Relaxed surfaces of Sm2RhAl4Ge2 (I4/mmm)

Miller indices refer to the conventional cell with roughly a = 4.2 Å, c = 19.9 Å. A slab's termination, or an adsorbate's site, needn't be the most stable one. Unless it was free, the lattice is the bulk crystal's, which may come from another functional.

A (001) slab (8 Al, 4 Ge, 2 Rh and 4 Sm atoms), relaxed in r2SCAN:
18
Lattice="4.2209 0 0 0 4.2209 0 0 0 32.6546" pbc="T T F"
Sm 0 0 7.86
Ge 2.11 2.11 8.196
Al 2.11 0 10.072
Al 0 2.11 10.072
Rh 0 0 11.355
Al 2.11 0 12.734
Al 0 2.11 12.734
Ge 2.11 2.11 14.57
Sm 0 0 15.048
Sm 2.11 2.11 17.607
Ge 0 0 18.085
Al 2.11 0 19.92
Al 0 2.11 19.92
Rh 2.11 2.11 21.3
Al 2.11 0 22.582
Al 0 2.11 22.582
Ge 0 0 24.459
Sm 2.11 2.11 24.795

A (001) slab (4 Al, 2 Ge, 1 Rh and 2 Sm atoms), relaxed in r2SCAN:
9
Lattice="4.2209 0 0 0 4.2209 0 0 0 22.7587" pbc="T T F"
Sm 0 0 7.855
Ge 2.11 2.11 8.165
Al 2.11 0 10.051
Al 0 2.11 10.051
Rh 0 0 11.379
Al 2.11 0 12.707
Al 0 2.11 12.707
Ge 2.11 2.11 14.593
Sm 0 0 14.904

A (001) slab with Cl added as an adsorbate (16 Al, 1 Cl, 8 Ge, 4 Rh and 8 Sm atoms), relaxed in r2SCAN with the first 20 atoms held:
37
Lattice="8.4419 0 0 0 8.4419 0 0 0 22.7587" pbc="T T F"
Sm 0 0 6.605
Sm 4.221 0 6.605
Sm 0 4.221 6.605
Sm 4.221 4.221 6.605
Ge 2.11 2.11 6.915
Ge 6.331 2.11 6.915
Ge 2.11 6.331 6.915
Ge 6.331 6.331 6.915
Al 2.11 0 8.801
Al 6.331 0 8.801
Al 0 2.11 8.801
Al 4.221 2.11 8.801
Al 2.11 4.221 8.801
Al 6.331 4.221 8.801
Al 0 6.331 8.801
Al 4.221 6.331 8.801
Rh 0 0 10.129
Rh 4.221 0 10.129
Rh 0 4.221 10.129
Rh 4.221 4.221 10.129
Al 4.221 2.11 11.42
Al 4.221 6.331 11.449
Al 0 2.11 11.458
Al 2.094 4.228 11.457
Al 6.348 4.228 11.457
Al 0 6.331 11.505
Al 2.094 8.435 11.457
Al 6.348 8.435 11.457
Ge 2.187 2.11 13.216
Ge 6.254 2.11 13.214
Ge 2.065 6.331 13.359
Ge 6.376 6.331 13.358
Sm 4.221 0.006 13.635
Sm 4.221 4.215 13.635
Sm 8.441 0.154 13.851
Sm 8.441 4.067 13.851
Cl 8.43 2.11 15.918

A (001) slab with Cl added as an adsorbate (16 Al, 1 Cl, 8 Ge, 4 Rh and 8 Sm atoms), relaxed in r2SCAN with the first 20 atoms held:
37
Lattice="8.4419 0 0 0 8.4419 0 0 0 22.7587" pbc="T T F"
Sm 0 0 6.605
Sm 4.221 0 6.605
Sm 0 4.221 6.605
Sm 4.221 4.221 6.605
Ge 2.11 2.11 6.915
Ge 6.331 2.11 6.915
Ge 2.11 6.331 6.915
Ge 6.331 6.331 6.915
Al 2.11 0 8.801
Al 6.331 0 8.801
Al 0 2.11 8.801
Al 4.221 2.11 8.801
Al 2.11 4.221 8.801
Al 6.331 4.221 8.801
Al 0 6.331 8.801
Al 4.221 6.331 8.801
Rh 0 0 10.129
Rh 4.221 0 10.129
Rh 0 4.221 10.129
Rh 4.221 4.221 10.129
Al 4.221 2.105 11.444
Al 2.105 4.221 11.444
Al 6.336 4.221 11.444
Al 4.221 6.336 11.444
Al 2.09 0 11.473
Al 6.352 0 11.473
Al 0 2.09 11.473
Al 0 6.352 11.473
Ge 2.113 2.113 13.297
Ge 6.329 2.113 13.297
Ge 2.113 6.329 13.297
Ge 6.329 6.329 13.297
Sm 4.221 4.221 13.637
Sm 4.221 0 13.671
Sm 0 4.221 13.671
Sm 0 0 13.95
Cl 0 0 16.505

A (001) slab with OH added as an adsorbate (16 Al, 8 Ge, 1 H, 1 O, 4 Rh and 8 Sm atoms), relaxed in r2SCAN with the first 20 atoms held:
38
Lattice="8.4419 0 0 0 8.4419 0 0 0 22.7587" pbc="T T F"
Sm 0 0 6.605
Sm 4.221 0 6.605
Sm 0 4.221 6.605
Sm 4.221 4.221 6.605
Ge 2.11 2.11 6.915
Ge 6.331 2.11 6.915
Ge 2.11 6.331 6.915
Ge 6.331 6.331 6.915
Al 2.11 0 8.801
Al 6.331 0 8.801
Al 0 2.11 8.801
Al 4.221 2.11 8.801
Al 2.11 4.221 8.801
Al 6.331 4.221 8.801
Al 0 6.331 8.801
Al 4.221 6.331 8.801
Rh 0 0 10.129
Rh 4.221 0 10.129
Rh 0 4.221 10.129
Rh 4.221 4.221 10.129
Al 2.11 4.219 11.416
Al 6.331 4.224 11.446
Al 2.11 8.441 11.448
Al 4.244 2.089 11.459
Al 8.419 2.089 11.459
Al 4.239 6.351 11.458
Al 8.424 6.351 11.458
Al 6.331 8.437 11.523
Ge 2.11 2.216 13.192
Ge 2.11 6.229 13.193
Ge 6.331 2.046 13.385
Ge 6.331 6.382 13.372
Sm 4.23 4.218 13.628
Sm 8.433 4.218 13.628
Sm 0.25 8.426 13.884
Sm 3.971 8.426 13.884
O 2.11 0.037 15.397
H 2.11 0.871 15.881

A (001) slab with OH added as an adsorbate (16 Al, 8 Ge, 1 H, 1 O, 4 Rh and 8 Sm atoms), relaxed in r2SCAN with the first 20 atoms held:
38
Lattice="8.4419 0 0 0 8.4419 0 0 0 22.7587" pbc="T T F"
Sm 0 0 6.605
Sm 4.221 0 6.605
Sm 0 4.221 6.605
Sm 4.221 4.221 6.605
Ge 2.11 2.11 6.915
Ge 6.331 2.11 6.915
Ge 2.11 6.331 6.915
Ge 6.331 6.331 6.915
Al 2.11 0 8.801
Al 6.331 0 8.801
Al 0 2.11 8.801
Al 4.221 2.11 8.801
Al 2.11 4.221 8.801
Al 6.331 4.221 8.801
Al 0 6.331 8.801
Al 4.221 6.331 8.801
Rh 0 0 10.129
Rh 4.221 0 10.129
Rh 0 4.221 10.129
Rh 4.221 4.221 10.129
Al 4.221 2.105 11.442
Al 2.104 4.221 11.442
Al 6.337 4.221 11.442
Al 4.221 6.337 11.442
Al 2.082 0 11.477
Al 6.36 0 11.477
Al 0 2.082 11.477
Al 0 6.36 11.477
Ge 2.112 2.112 13.297
Ge 6.329 2.112 13.297
Ge 2.111 6.33 13.299
Ge 6.33 6.33 13.299
Sm 4.221 4.221 13.627
Sm 4.221 0 13.653
Sm 0 4.221 13.653
Sm 0 0.003 14.033
O 0 0.025 16.117
H 0 0.042 17.071
